Relaxed structures from a DFT study of one Re atom on free-standing monolayer 1H-MoS2 with one Mo vacancy

They can include metastable forms and reference structures, such as a clean host or a free molecule. Learned potentials proposed many of the starting structures, and made any amorphous part.

A slab (Mo26ReS54, net moment 3 μB), relaxed in r2SCAN+rVV10:
81
Lattice="14.2758 8.2421 0 -14.2758 8.2421 0 0 0 17" pbc="T T F"
S -3.181 1.836 6.941
S 3.179 1.835 6.941
S -7.933 4.58 6.946
S -4.762 4.583 6.946
S -1.588 4.576 6.945
S 1.586 4.576 6.944
S 4.76 4.583 6.945
S 7.932 4.58 6.946
S -9.52 7.328 6.944
S -6.347 7.327 6.945
S -3.174 7.324 6.945
S -0.001 7.324 6.946
S 3.171 7.324 6.944
S 6.345 7.327 6.944
S 9.518 7.328 6.945
S -7.928 10.074 6.945
S -4.758 10.074 6.945
S -1.59 10.069 6.945
S 1.587 10.07 6.945
S 4.756 10.074 6.944
S 7.926 10.074 6.946
S -3.17 12.821 6.945
S -0.001 12.813 6.941
S 3.169 12.821 6.944
S -0.002 1.814 6.964
S -12.705 7.334 6.964
S 12.702 7.335 6.964
Re -0.001 -0.001 8.5
Mo -4.764 2.75 8.5
Mo -1.602 2.749 8.5
Mo 1.599 2.748 8.5
Mo 4.761 2.75 8.5
Mo -9.522 5.497 8.499
Mo -6.348 5.497 8.5
Mo -3.172 5.494 8.5
Mo -0.001 5.49 8.5
Mo 3.17 5.494 8.5
Mo 6.346 5.497 8.5
Mo 9.52 5.497 8.5
Mo -7.933 8.241 8.5
Mo -4.76 8.242 8.5
Mo -1.588 8.239 8.5
Mo 1.586 8.239 8.499
Mo 4.757 8.242 8.499
Mo 7.93 8.241 8.5
Mo -11.096 8.253 8.499
Mo 11.093 8.254 8.5
Mo -6.343 10.99 8.5
Mo -3.174 10.99 8.5
Mo -0.001 10.985 8.499
Mo 3.172 10.99 8.499
Mo 6.341 10.99 8.5
Mo -1.581 13.724 8.5
Mo 1.58 13.724 8.499
S -0.001 1.814 10.035
S -12.704 7.334 10.035
S 12.703 7.335 10.036
S -3.181 1.836 10.059
S 3.179 1.835 10.058
S -7.934 4.58 10.053
S -4.762 4.583 10.055
S -1.588 4.576 10.056
S 1.586 4.576 10.055
S 4.76 4.582 10.054
S 7.932 4.58 10.054
S -9.52 7.328 10.055
S -6.347 7.327 10.055
S -3.173 7.325 10.055
S -0.001 7.324 10.053
S 3.171 7.325 10.055
S 6.345 7.327 10.055
S 9.517 7.328 10.055
S -7.928 10.074 10.054
S -4.758 10.074 10.055
S -1.589 10.07 10.054
S 1.587 10.07 10.054
S 4.756 10.074 10.054
S 7.925 10.074 10.054
S -3.17 12.821 10.055
S -0.001 12.812 10.058
S 3.169 12.821 10.055
